Relaxed structures from a DFT study of the reaction H* + H* → H2(g) (recombinative desorption) with one atom from each of two neighbouring top atoms that aren't dimerised (SiH-H and SiH-H) on H-covered Ge(001)-2×1, with its top layer of Si

They can include metastable forms and reference structures, such as a clean host or a free molecule. Learned potentials proposed many of the starting structures, and made any amorphous part.

A slab (Ge96H50Si16), relaxed in r2SCAN+rVV10 with the first 64 atoms held:
162
Lattice="16.001 0 0 0 16.001 0 0 0 27.5" pbc="T T F"
H 2 0.829 6
H 6 0.829 6
H 10.001 0.829 6
H 14.001 0.829 6
H 2 3.171 6
H 6 3.171 6
H 10.001 3.171 6
H 14.001 3.171 6
H 2 4.829 6
H 6 4.829 6
H 10.001 4.829 6
H 14.001 4.829 6
H 2 7.171 6
H 6 7.171 6
H 10.001 7.171 6
H 14.001 7.171 6
H 2 8.83 6
H 6 8.83 6
H 10.001 8.83 6
H 14.001 8.83 6
H 2 11.172 6
H 6 11.172 6
H 10.001 11.172 6
H 14.001 11.172 6
H 2 12.83 6
H 6 12.83 6
H 10.001 12.83 6
H 14.001 12.83 6
H 2 15.172 6
H 6 15.172 6
H 10.001 15.172 6
H 14.001 15.172 6
Ge 2 2 7
Ge 6 2 7
Ge 10.001 2 7
Ge 14.001 2 7
Ge 2 6 7
Ge 6 6 7
Ge 10.001 6 7
Ge 14.001 6 7
Ge 2 10.001 7
Ge 6 10.001 7
Ge 10.001 10.001 7
Ge 14.001 10.001 7
Ge 2 14.001 7
Ge 6 14.001 7
Ge 10.001 14.001 7
Ge 14.001 14.001 7
Ge 0 2 8.414
Ge 4 2 8.414
Ge 8.001 2 8.414
Ge 12.001 2 8.414
Ge 0 6 8.414
Ge 4 6 8.414
Ge 8.001 6 8.414
Ge 12.001 6 8.414
Ge 0 10.001 8.414
Ge 4 10.001 8.414
Ge 8.001 10.001 8.414
Ge 12.001 10.001 8.414
Ge 0 14.001 8.414
Ge 4 14.001 8.414
Ge 8.001 14.001 8.414
Ge 12.001 14.001 8.414
Ge 4.038 0 9.823
Ge 7.962 0 9.822
Ge 12.039 0 9.822
Ge 15.963 0 9.823
Ge 4.03 3.996 9.813
Ge 7.977 4.005 9.832
Ge 12.023 4.005 9.832
Ge 15.97 3.996 9.813
Ge 4.035 8 9.82
Ge 7.958 8.001 9.823
Ge 12.042 8 9.823
Ge 15.965 8.001 9.82
Ge 4.031 12.005 9.813
Ge 7.978 11.996 9.832
Ge 12.023 11.996 9.832
Ge 15.97 12.005 9.813
Ge 2 0 11.135
Ge 10 0 11.134
Ge 2 3.998 11.133
Ge 2 8 11.134
Ge 10 8 11.133
Ge 2 12.003 11.133
Ge 10 4.04 11.19
Ge 10.001 11.961 11.19
Ge 6.001 0 11.334
Ge 14 0 11.334
Ge 5.991 3.984 11.307
Ge 14.01 3.984 11.307
Ge 5.994 8.001 11.331
Ge 14.007 8 11.331
Ge 5.991 12.017 11.307
Ge 14.01 12.017 11.307
Ge 2 2 12.493
Ge 10 2.002 12.498
Ge 1.999 5.998 12.49
Ge 2 10.003 12.489
Ge 2 14.001 12.493
Ge 10 13.999 12.497
Ge 10 6.066 12.569
Ge 10 9.935 12.569
Ge 6 2.001 12.796
Ge 14.001 2.001 12.796
Ge 5.983 5.97 12.761
Ge 14.017 5.969 12.761
Ge 5.983 10.032 12.761
Ge 14.017 10.031 12.761
Ge 6 14 12.796
Ge 14.001 14 12.796
Ge 0.135 2 14.076
Ge 3.865 2 14.076
Ge 8.136 2 14.081
Ge 11.865 1.999 14.08
Ge 0.132 5.996 14.067
Ge 3.867 5.996 14.066
Ge 8.077 5.991 14.084
Ge 11.924 5.991 14.084
Ge 0.132 10.004 14.066
Ge 3.867 10.005 14.067
Ge 8.076 10.01 14.084
Ge 11.924 10.009 14.084
Ge 0.135 14 14.076
Ge 3.865 14 14.077
Ge 8.136 14.002 14.08
Ge 11.865 14.002 14.08
Si 0.795 0 15.27
Si 3.204 0 15.27
Si 8.795 0 15.277
Si 11.205 0 15.278
Si 0.795 4.002 15.268
Si 3.204 4.002 15.268
Si 8.792 4.002 15.276
Si 11.209 4.002 15.275
Si 0.794 8 15.254
Si 3.206 8 15.254
Si 0.795 11.999 15.267
Si 3.204 11.999 15.268
Si 8.791 11.999 15.275
Si 11.208 11.999 15.276
Si 7.896 8 15.4
Si 12.106 8 15.4
H 6.517 8 15.974
H 13.485 8 15.972
H 8.847 8 16.544
H 11.156 8 16.545
H 0.296 -0.001 16.678
H 3.703 0.001 16.678
H 8.296 0 16.685
H 11.704 0.001 16.685
H 0.294 4.004 16.675
H 3.704 4.005 16.675
H 8.305 3.995 16.688
H 11.696 3.996 16.687
H 0.302 8 16.664
H 3.697 8.001 16.664
H 0.294 11.995 16.674
H 3.704 11.996 16.675
H 8.304 12.006 16.687
H 11.695 12.006 16.687

A slab (Ge96H48Si16), relaxed in r2SCAN+rVV10 with the first 64 atoms held:
160
Lattice="16.001 0 0 0 16.001 0 0 0 27.5" pbc="T T F"
H 2 0.829 6
H 6 0.829 6
H 10.001 0.829 6
H 14.001 0.829 6
H 2 3.171 6
H 6 3.171 6
H 10.001 3.171 6
H 14.001 3.171 6
H 2 4.829 6
H 6 4.829 6
H 10.001 4.829 6
H 14.001 4.829 6
H 2 7.171 6
H 6 7.171 6
H 10.001 7.171 6
H 14.001 7.171 6
H 2 8.83 6
H 6 8.83 6
H 10.001 8.83 6
H 14.001 8.83 6
H 2 11.172 6
H 6 11.172 6
H 10.001 11.172 6
H 14.001 11.172 6
H 2 12.83 6
H 6 12.83 6
H 10.001 12.83 6
H 14.001 12.83 6
H 2 15.172 6
H 6 15.172 6
H 10.001 15.172 6
H 14.001 15.172 6
Ge 2 2 7
Ge 6 2 7
Ge 10.001 2 7
Ge 14.001 2 7
Ge 2 6 7
Ge 6 6 7
Ge 10.001 6 7
Ge 14.001 6 7
Ge 2 10.001 7
Ge 6 10.001 7
Ge 10.001 10.001 7
Ge 14.001 10.001 7
Ge 2 14.001 7
Ge 6 14.001 7
Ge 10.001 14.001 7
Ge 14.001 14.001 7
Ge 0 2 8.414
Ge 4 2 8.414
Ge 8.001 2 8.414
Ge 12.001 2 8.414
Ge 0 6 8.414
Ge 4 6 8.414
Ge 8.001 6 8.414
Ge 12.001 6 8.414
Ge 0 10.001 8.414
Ge 4 10.001 8.414
Ge 8.001 10.001 8.414
Ge 12.001 10.001 8.414
Ge 0 14.001 8.414
Ge 4 14.001 8.414
Ge 8.001 14.001 8.414
Ge 12.001 14.001 8.414
Ge 4.037 0 9.822
Ge 7.964 0 9.822
Ge 12.037 0 9.822
Ge 15.964 0 9.822
Ge 4.037 4 9.822
Ge 7.963 4 9.822
Ge 12.037 4 9.822
Ge 15.964 4 9.822
Ge 4.037 8 9.822
Ge 7.963 8.001 9.822
Ge 12.037 8 9.822
Ge 15.964 8.001 9.822
Ge 4.037 12.001 9.822
Ge 7.964 12.001 9.822
Ge 12.037 12.001 9.822
Ge 15.964 12.001 9.822
Ge 2 0 11.136
Ge 10.001 0 11.136
Ge 2 4 11.136
Ge 10 4 11.136
Ge 2 8 11.136
Ge 10 8.001 11.136
Ge 2 12.001 11.136
Ge 10.001 12.001 11.136
Ge 6 0 11.332
Ge 14.001 0 11.332
Ge 6 4 11.332
Ge 14.001 4 11.332
Ge 6 8.001 11.332
Ge 14.001 8 11.332
Ge 6 12.001 11.332
Ge 14.001 12.001 11.332
Ge 2 2 12.495
Ge 10 2 12.495
Ge 2 6 12.495
Ge 10 6 12.495
Ge 2 10.001 12.494
Ge 10 10.001 12.495
Ge 2 14.001 12.495
Ge 10 14.001 12.495
Ge 6 2 12.797
Ge 14 2 12.797
Ge 6 6 12.797
Ge 14.001 6 12.797
Ge 6 10.001 12.797
Ge 14.001 10.001 12.797
Ge 6 14.001 12.797
Ge 14.001 14.001 12.797
Ge 0.134 2 14.078
Ge 3.865 2 14.078
Ge 8.135 2 14.079
Ge 11.866 2 14.078
Ge 0.134 6 14.078
Ge 3.865 6 14.078
Ge 8.135 6 14.078
Ge 11.866 6 14.078
Ge 0.134 10 14.078
Ge 3.865 10.001 14.078
Ge 8.135 10.001 14.078
Ge 11.866 10.001 14.078
Ge 0.134 14.001 14.078
Ge 3.865 14.001 14.078
Ge 8.135 14.001 14.078
Ge 11.866 14.001 14.078
Si 0.795 0 15.273
Si 3.205 0 15.273
Si 8.796 0 15.273
Si 11.205 0 15.273
Si 0.794 4 15.273
Si 3.204 4 15.273
Si 8.796 4 15.273
Si 11.205 4 15.272
Si 0.795 8 15.272
Si 3.204 8.001 15.272
Si 8.796 8 15.273
Si 11.205 8 15.272
Si 0.795 12 15.272
Si 3.204 12.001 15.272
Si 8.796 12.001 15.273
Si 11.205 12.001 15.272
H 0.296 0 16.68
H 3.703 0.001 16.68
H 8.298 0 16.681
H 11.703 0.001 16.681
H 0.295 4 16.68
H 3.703 4 16.68
H 8.298 4 16.681
H 11.704 4.001 16.68
H 0.296 8 16.68
H 3.703 8.001 16.68
H 8.297 7.999 16.681
H 11.703 8.001 16.68
H 0.296 12 16.68
H 3.703 12.001 16.68
H 8.297 12.001 16.681
H 11.704 12.001 16.68
